Relaxed structures: P42/mnm TiO2(100) on I4/mmm Ba2ZrO4(001)

4 cells of TiO2(100) on 3 of Ba2ZrO4(001), with [001] along [1-10]; the film is strained by +0.0% and −3.3% in the plane and +2.2% along its normal. The learned potential PET-MAD placed the film on the substrate, for up to three pairs of terminations. DFT then relaxed up to 6 Å on each side of the interface, with the rest of the substrate held and the rest of the film rigid, and the same atoms of each slab alone.

The interface (18 Ba, 100 O, 32 Ti and 9 Zr atoms), relaxed in r2SCAN+rVV10:
159
Lattice="4.1816 4.1816 0 -8.3632 4.1816 0 0 0 51.84" pbc="T T F"
O -4.193 4.186 6.734
O -0.012 4.186 6.734
O 4.17 4.186 6.734
Ba -2.087 2.093 6.852
Ba 2.094 2.093 6.852
Ba -2.087 6.275 6.852
Zr -0.003 0.002 8.798
O -0.007 2.093 8.804
O -6.277 4.179 8.802
Zr -4.185 4.184 8.798
O -2.095 4.179 8.802
Zr -0.003 4.184 8.798
O 2.086 4.179 8.802
O -4.188 6.275 8.804
O -0.007 6.275 8.804
Ba -2.094 2.091 10.807
Ba 2.088 2.091 10.807
Ba -2.094 6.273 10.807
O -0.006 0.008 10.949
O -4.187 4.19 10.949
O -0.005 4.19 10.949
O -2.091 2.091 13.412
O 2.091 2.091 13.412
O -2.091 6.272 13.412
Ba 0 0 13.548
Ba -4.182 4.182 13.548
Ba 0 4.182 13.548
O -4.182 2.091 15.53
Zr -2.091 2.091 15.53
O 0 2.091 15.53
Zr 2.091 2.091 15.53
O -6.272 4.182 15.53
O -2.091 4.182 15.53
O 2.091 4.182 15.53
O -4.182 6.272 15.53
Zr -2.091 6.272 15.53
Ba 0 0 17.513
Ba -4.182 4.182 17.513
Ba 0 4.182 17.513
O -2.091 2.091 17.649
O 2.091 2.091 17.649
O -2.091 6.272 17.649
O -0.047 4.274 20.109
O -4.104 8.323 20.099
O -4.176 4.187 20.171
Ba -2.109 2.122 20.265
Ba -6.238 6.255 20.268
Ba -2.085 6.278 20.282
O 0.015 2.106 22.113
O 2.101 4.205 22.12
Zr 0.027 4.175 22.248
Zr 0.001 0.018 22.256
O -6.265 4.185 22.337
Zr -4.183 4.191 22.323
O -2.075 4.202 22.314
O -4.161 6.29 22.303
O -4.186 2.1 22.351
Ba -2.089 2.101 24.244
O -0.138 0.182 24.273
O 0.151 4.053 24.303
Ba -2.096 6.197 24.267
Ba -6.27 6.27 24.308
O -4.118 4.277 24.382
O -1.44 3.659 26.835
O -6.547 4.667 26.78
O 0.745 5.785 26.816
O -4.439 6.721 26.765
Ti 0.053 4.317 27.708
Ti -5.1 5.302 27.767
Ti -3.061 7.447 27.784
Ti -2.007 2.208 27.854
O -0.117 2.43 28.497
O -5.361 3.447 28.53
O 1.949 4.5 28.513
O -3.248 5.566 28.545
O -8.04 4.06 29.2
O -0.708 5.092 29.197
O -5.929 6.134 29.184
O -2.805 3.005 29.263
Ti 0.648 1.659 30.047
Ti 2.724 3.741 30.045
Ti -4.59 2.69 30.07
Ti -2.491 4.794 30.073
O -1.021 1.229 30.898
O 1.071 3.31 30.906
O -4.16 4.359 30.919
O -2.059 6.447 30.928
O -1.538 3.837 31.535
O -6.769 4.879 31.518
O 0.549 5.921 31.532
O -4.675 6.971 31.521
Ti -1.963 2.16 32.41
Ti 0.127 4.251 32.41
Ti -5.1 5.296 32.41
Ti -3.009 7.387 32.41
O -0.287 2.582 33.309
O -5.514 3.627 33.309
O 1.804 4.673 33.309
O -3.423 5.718 33.309
O -2.902 3.107 33.857
O -8.129 4.153 33.857
O -0.811 5.198 33.857
O -6.038 6.244 33.857
Ti 0.65 1.637 34.755
Ti -4.577 2.683 34.755
Ti 2.741 3.728 34.755
Ti -2.486 4.773 34.755
O -1.023 1.222 35.655
O 1.068 3.312 35.655
O -4.159 4.358 35.655
O -2.068 6.449 35.655
O -1.545 3.834 36.203
O -6.772 4.879 36.203
O 0.546 5.925 36.203
O -4.681 6.97 36.203
Ti -1.963 2.16 37.101
Ti 0.127 4.251 37.101
Ti -5.1 5.296 37.101
Ti -3.009 7.387 37.101
O -0.287 2.582 38
O -5.514 3.627 38
O 1.804 4.673 38
O -3.423 5.718 38
O -2.902 3.107 38.548
O -8.129 4.153 38.548
O -0.811 5.198 38.548
O -6.038 6.244 38.548
Ti 0.65 1.637 39.446
Ti -4.577 2.683 39.446
Ti 2.741 3.728 39.446
Ti -2.486 4.773 39.446
O -0.999 1.207 40.335
O 1.092 3.298 40.335
O -4.135 4.343 40.335
O -2.044 6.434 40.335
O -1.527 3.825 40.932
O -6.754 4.871 40.932
O 0.564 5.916 40.932
O -4.663 6.961 40.932
Ti -1.988 2.182 41.807
Ti 0.103 4.273 41.807
Ti -5.124 5.319 41.807
Ti -3.033 7.409 41.807
O -0.195 2.493 42.65
O -5.422 3.538 42.65
O 1.896 4.583 42.65
O -3.331 5.629 42.65
O -2.736 2.949 43.322
O -7.963 3.994 43.322
O -0.645 5.039 43.322
O -5.872 6.085 43.322
Ti 0.593 1.695 44.088
Ti -4.635 2.741 44.088
Ti 2.683 3.786 44.088
Ti -2.544 4.832 44.088
O -0.832 1.034 45.043
O 1.259 3.125 45.043
O -3.968 4.17 45.043
O -1.877 6.261 45.043

The strained slab of P42/mnm TiO2(100) alone (64 O and 32 Ti atoms), relaxed in r2SCAN+rVV10:
96
Lattice="4.1816 4.1816 0 -8.3632 4.1816 0 0 0 32" pbc="T T F"
O -1.357 3.683 6.885
O -6.584 4.728 6.885
O 0.736 5.772 6.885
O -4.492 6.818 6.885
Ti -2.019 2.254 7.838
Ti 0.071 4.345 7.838
Ti -5.156 5.39 7.838
Ti -3.065 7.481 7.838
O -0.131 2.458 8.608
O -5.358 3.503 8.608
O 1.96 4.549 8.609
O -3.268 5.595 8.609
O -2.808 3.044 9.289
O -8.035 4.089 9.289
O -0.717 5.134 9.289
O -5.945 6.18 9.289
Ti 0.631 1.693 10.121
Ti -4.595 2.737 10.119
Ti 2.723 3.783 10.12
Ti -2.505 4.829 10.121
O -1.016 1.251 10.995
O 1.075 3.342 10.995
O -4.153 4.387 10.995
O -2.061 6.478 10.995
O -1.538 3.863 11.603
O -6.765 4.909 11.603
O 0.553 5.954 11.603
O -4.674 6.999 11.603
Ti -1.965 2.193 12.481
Ti 0.125 4.284 12.481
Ti -5.102 5.329 12.481
Ti -3.011 7.42 12.481
O -0.289 2.615 13.38
O -5.516 3.66 13.38
O 1.802 4.706 13.38
O -3.425 5.751 13.38
O -2.904 3.14 13.928
O -8.131 4.186 13.928
O -0.813 5.231 13.928
O -6.04 6.277 13.928
Ti 0.648 1.67 14.826
Ti -4.579 2.716 14.826
Ti 2.739 3.761 14.826
Ti -2.488 4.806 14.826
O -1.025 1.255 15.726
O 1.066 3.346 15.726
O -4.161 4.391 15.726
O -2.07 6.482 15.726
O -1.547 3.867 16.274
O -6.774 4.912 16.274
O 0.544 5.958 16.274
O -4.683 7.003 16.274
Ti -1.965 2.193 17.172
Ti 0.125 4.284 17.172
Ti -5.102 5.329 17.172
Ti -3.011 7.42 17.172
O -0.289 2.615 18.071
O -5.516 3.66 18.071
O 1.802 4.706 18.071
O -3.425 5.751 18.071
O -2.904 3.14 18.619
O -8.131 4.186 18.619
O -0.813 5.231 18.619
O -6.04 6.277 18.619
Ti 0.648 1.67 19.517
Ti -4.579 2.716 19.517
Ti 2.739 3.761 19.517
Ti -2.488 4.806 19.517
O -1.001 1.24 20.406
O 1.09 3.331 20.406
O -4.137 4.377 20.406
O -2.046 6.467 20.406
O -1.529 3.858 21.003
O -6.756 4.904 21.003
O 0.562 5.949 21.003
O -4.665 6.995 21.003
Ti -1.99 2.215 21.878
Ti 0.101 4.306 21.878
Ti -5.126 5.352 21.878
Ti -3.035 7.442 21.878
O -0.197 2.526 22.721
O -5.424 3.571 22.721
O 1.894 4.617 22.721
O -3.333 5.662 22.721
O -2.738 2.982 23.393
O -7.965 4.027 23.393
O -0.647 5.072 23.393
O -5.874 6.118 23.393
Ti 0.591 1.728 24.159
Ti -4.637 2.774 24.159
Ti 2.681 3.819 24.159
Ti -2.546 4.865 24.159
O -0.834 1.067 25.114
O 1.257 3.158 25.114
O -3.97 4.204 25.114
O -1.879 6.295 25.114
